Relaxed surfaces of Sn13HgSe26 (R-3)

Miller indices refer to the conventional cell with roughly a = 13.9 Å, c = 19.4 Å. A slab's termination, or an adsorbate's site, needn't be the most stable one. Unless it was free, the lattice is the bulk crystal's, which may come from another functional.

A (21-34) slab (4 Hg, 104 Se and 52 Sn atoms), relaxed in r2SCAN+rVV10 with the first 57 atoms held:
160
Lattice="10.2456 0 0 -1.5887 31.5968 0 0 0 27.6615" pbc="T T F"
Sn 8.649 13.658 11.565
Se 6.379 5.835 11.658
Se 0.513 21.482 11.747
Sn 2.168 19.388 11.828
Se -0.184 11.391 11.91
Se 4.152 27.206 11.886
Sn 5.603 24.865 11.97
Se 9.4 1.2 12.168
Se 3.49 17.023 12.184
Se 2.784 6.806 12.363
Se 7.119 22.629 12.378
Se 6.458 12.438 12.636
Sn -0.918 30.56 12.576
Sn 4.106 4.44 12.718
Se 0.533 28.22 12.66
Se 5.761 2.346 12.799
Se -0.105 17.993 12.888
Sn 7.871 10.17 12.982
Sn 1.352 15.682 13.126
Se 9.323 7.82 13.236
Se 3.524 23.758 13.229
Se 2.752 13.415 13.406
Sn 4.825 21.498 13.401
Se 7.108 29.204 13.413
Se 1.928 3.29 13.591
Sn 8.62 26.942 13.603
Se 6.376 19.106 13.727
Hg 3.534 0.95 13.92
Se 5.686 8.857 13.934
Sn 7.862 16.749 13.92
Se -0.206 24.64 13.906
Se 9.349 14.392 14.113
Sn 7.105 6.555 14.237
Se 3.552 30.208 14.249
Se 8.617 4.293 14.427
Sn 0.654 11.999 14.439
Se 2.728 20.083 14.434
Se 1.956 9.74 14.611
Se 6.402 25.677 14.604
Sn 4.128 17.815 14.714
Sn 7.854 23.328 14.858
Se 5.585 15.504 14.952
Se -0.281 31.152 15.041
Sn 1.373 29.057 15.122
Se 4.947 5.278 15.18
Se -0.978 21.06 15.204
Sn 6.397 2.938 15.264
Se 8.606 10.869 15.462
Se 2.696 26.692 15.477
Se 7.914 0.701 15.672
Se 1.989 16.475 15.656
Sn -0.123 8.632 15.87
Se 5.663 22.107 15.93
Se 1.327 6.292 15.954
Sn 3.312 14.11 16.012
Se 4.966 12.015 16.093
Se -0.9 27.662 16.182
Se 4.703 31.238 6.425
Se -0.464 26.273 6.859
Se 6.972 31.357 6.962
Sn 7.407 18.502 7.183
Se 1.313 5.06 7.446
Sn 8.453 28.72 7.363
Se 5.254 16.979 7.598
Se 4.873 10.98 7.748
Se 8.922 16.345 7.811
Se 0.989 11.447 7.938
Se 1.375 22.245 7.869
Se 7.781 6.211 8.053
Se 6.093 27.627 8.212
Se 2.211 28.123 8.16
Sn 4.351 29.514 8.227
Sn -0.158 24.32 8.333
Sn 9.383 4.21 8.557
Se 0.692 1.721 8.654
Hg 2.587 13.16 8.67
Se 4.178 7.428 8.845
Sn 2.791 9.769 8.834
Sn 6.597 15.232 8.796
Se 7.306 2.746 9.032
Se 7.849 12.936 9
Se 8.116 22.887 8.968
Se 1.311 18.695 9.316
Sn -0.361 20.973 9.405
Se 4.684 24.397 9.395
Sn 8.724 0.666 9.57
Se 0.683 8.318 9.723
Sn 2.048 6.047 9.782
Se 7.85 19.359 9.844
Sn 2.995 26.315 9.778
Se 8.604 29.719 9.945
Sn 5.576 11.763 10.125
Se 4.378 14.203 10.08
Se 3.564 3.781 10.157
Sn 8.574 7.094 10.338
Sn -0.739 17.287 10.257
Se 7.131 9.455 10.433
Hg 2.718 22.753 10.532
Se 4.927 30.665 10.469
Se 0.607 14.98 10.611
Se 0.887 25.163 10.593
Se 4.327 20.556 10.913
Sn 6.474 28.472 10.908
Se -0.121 4.783 11.009
Sn 1.48 2.373 11.121
Se 7.808 26.162 11.094
Se 7.214 16.026 11.249
Se 3.491 10.456 11.294
Se 2.771 0.066 11.381
Sn 4.903 8.094 11.439
Sn 7.071 19.863 16.262
Sn 0.527 25.359 16.389
Se 4.269 1.801 16.495
Se 8.487 17.5 16.488
Se 7.84 7.329 16.75
Sn 4.006 31.183 16.662
Se 1.983 23.088 16.822
Sn 9.264 5.112 16.927
Se 1.139 12.951 16.918
Se 0.63 2.801 17.029
Se 5.663 28.73 17.007
Se 4.874 18.574 17.196
Se 8.591 24.031 17.401
Se 4.45 8.565 17.487
Hg 2.667 10.795 17.589
Sn 6.224 16.249 17.587
Se 2.012 29.709 17.718
Se 7.088 3.754 17.836
Sn -0.227 21.7 17.809
Se 7.821 14.125 17.884
Se 4.872 25.136 17.851
Sn 8.621 1.682 18.024
Se 1.153 19.518 18.019
Sn 3.427 27.411 18.037
Sn 2.408 7.217 18.079
Sn 7.583 26.989 18.224
Sn 5.799 12.498 18.444
Se 0.607 9.036 18.484
Se 4.144 14.927 18.47
Se 7.812 20.507 18.786
Sn -0.893 18.226 18.917
Se 1.132 26.241 18.967
Se 7.4 10.59 19.056
Se 6.426 0.298 19.221
Sn 1.345 3.843 19.312
Se 3.461 5.23 19.323
Sn 2.068 23.842 19.308
Se 9.751 5.519 19.529
Sn 5.846 29.56 19.5
Se 0.396 16.283 19.87
Se 4.515 24.124 19.918
Se 8.245 29.053 19.907
Se 3.925 11.59 20.006
Se 7.015 17.182 19.981
Sn 5.35 9.253 20.051
Se 9.423 1.223 20.445
Se 0.261 22.522 20.351
Sn 8.449 14.91 20.482
Se 4.135 28.021 20.515
Se 1.453 1.691 20.665

A (12-35) slab (4 Hg, 104 Se and 52 Sn atoms), relaxed in r2SCAN+rVV10 with the first 63 atoms held:
160
Lattice="10.2456 0 0 -0.7944 35.5856 0 0 0 27.0005" pbc="T T F"
Se 1.383 2.354 11.113
Se -0.102 14.431 11.391
Se -0.184 34.14 11.366
Sn -0.037 4.649 11.462
Sn 0.671 8.41 11.48
Se 9.323 30.341 11.648
Sn 9.443 0.828 11.664
Se 9.4 10.672 11.709
Se 8.617 26.622 11.813
Se 8.696 6.875 11.907
Sn 8.657 16.749 11.86
Se 7.914 22.825 12.011
Se 7.991 3.156 12.072
Sn 7.871 32.669 12.057
Sn 6.397 25.087 12.241
Se 7.171 19.066 12.33
Sn 7.105 28.848 12.258
Se 6.458 34.943 12.354
Se 6.379 15.267 12.506
Se 5.761 11.598 12.633
Se 5.686 31.143 12.607
Sn 5.62 21.455 12.68
Se 4.947 27.359 12.81
Sn 4.922 17.553 12.92
Se 5.14 7.607 12.989
Sn 4.106 13.632 13.137
Se 4.318 23.674 13.142
Se 4.284 3.888 13.193
Hg 3.534 9.946 13.322
Se 3.522 19.809 13.28
Se 3.546 0.083 13.365
Sn 2.962 6.259 13.508
Se 2.784 16.003 13.452
Se 1.956 31.803 13.503
Sn 2.146 2.339 13.725
Se 1.928 12.285 13.656
Se 1.327 28.118 13.835
Se 1.307 8.294 14.012
Se 0.588 24.334 14.038
Sn 0.654 34.022 13.965
Se 0.689 4.625 14.139
Se 10.143 0.825 14.315
Se -0.184 20.534 14.29
Sn 9.414 26.629 14.386
Sn -0.123 30.39 14.404
Se 9.323 16.736 14.573
Sn 8.649 22.808 14.588
Se 8.606 32.652 14.634
Se 8.617 13.017 14.737
Sn 8.657 3.143 14.785
Se 7.902 28.855 14.832
Se 7.914 9.22 14.936
Sn 7.871 19.063 14.981
Se 7.196 25.136 14.997
Sn 6.397 11.482 15.165
Sn 7.105 15.243 15.183
Se 7.171 5.461 15.254
Se 6.458 21.338 15.279
Se 6.379 1.661 15.43
Se 5.686 17.538 15.532
Sn 5.62 7.85 15.605
Se 4.966 33.578 15.558
Se 4.947 13.753 15.735
Se 4.645 34.897 7.17
Se 4.439 30.847 7.352
Se 2.339 23.583 7.556
Se 3.478 27.242 7.632
Se 0.871 31.786 7.682
Sn 3.149 33.034 7.893
Se 2.149 19.764 8.04
Se -0.053 28.042 7.959
Sn 2.181 29.458 8.121
Se 1.336 15.978 8.155
Se 8.799 20.398 8.254
Se 0.692 12.151 8.462
Sn 1.046 25.641 8.536
Se -0.157 8.38 8.658
Se 7.388 12.89 8.685
Sn 0.462 22.079 8.683
Sn 0.003 18.303 8.756
Se 9.162 24.23 8.795
Se 9.483 4.61 8.901
Sn 9.462 14.41 8.889
Se 8.077 16.727 8.929
Se 8.544 0.868 9.045
Se 5.92 5.447 9.036
Sn 8.772 30.321 8.959
Sn 8.684 10.664 9.205
Se 6.535 9.205 9.277
Sn 7.946 7.028 9.406
Se 7.181 32.675 9.385
Sn 7.198 3.269 9.556
Se 6.513 28.825 9.593
Se 5.68 25.194 9.699
Sn 5.45 35.24 9.752
Se 5.153 21.215 10.035
Sn 5.108 31.076 10.022
Se 5.018 1.885 10.059
Se 4.297 17.477 10.261
Hg 3.549 23.458 10.299
Sn 4.014 27.142 10.277
Se 3.555 13.679 10.426
Se 3.556 33.335 10.441
Se 2.766 9.777 10.591
Sn 2.985 19.861 10.572
Se 2.861 29.628 10.636
Sn 2.183 15.928 10.812
Se 2.116 6.132 10.912
Sn 1.489 12.009 11.045
Se 1.861 25.894 10.967
Se 1.336 21.936 11.111
Se 0.717 18.25 11.295
Se 4.215 29.684 15.727
Sn 4.897 3.953 15.849
Se 4.296 10.06 16.024
Se 3.47 25.873 15.966
Sn 3.304 35.576 16.096
Se 3.522 6.186 16.219
Se 2.712 22.075 16.165
Se 2.789 2.385 16.375
Se 2.011 18.124 16.409
Sn 2.124 28.229 16.459
Hg 2.65 31.951 16.557
Se 1.125 34.237 16.605
Sn 1.288 24.326 16.653
Sn 0.652 20.242 16.86
Se 1.292 14.367 16.983
Se 0.475 30.272 16.961
Se -0.089 26.641 17.061
Sn 9.409 12.936 17.207
Se 9.282 22.859 17.217
Sn 8.618 9.282 17.449
Se 9.268 3.154 17.543
Se 0.514 10.711 17.482
Se 8.635 18.983 17.518
Sn 0.105 16.622 17.551
Sn 7.7 25.072 17.698
Sn 7.876 5.508 17.754
Se 7.977 15.227 17.798
Se 7.299 31.246 17.827
Se 7.191 11.505 17.929
Sn 7.06 1.587 17.955
Se 9.924 7.023 17.962
Sn 5.808 33.378 17.988
Sn 5.15 29.794 18.14
Se 6.362 7.71 18.18
Sn 4.203 25.984 18.468
Se 7.692 35.095 18.491
Se 4.88 0.165 18.619
Se 5.812 3.917 18.552
Se 6.4 27.492 18.587
Sn 3.285 22.039 18.72
Se 5.585 23.755 18.754
Se 2.855 28.214 19.057
Se 3.916 31.944 19.139
Se 0.948 21.045 19.34
Se 2.124 24.447 19.29
Se 4.7 20.043 19.372
Hg 2.683 18.515 19.501
Se 0.762 16.997 20.002
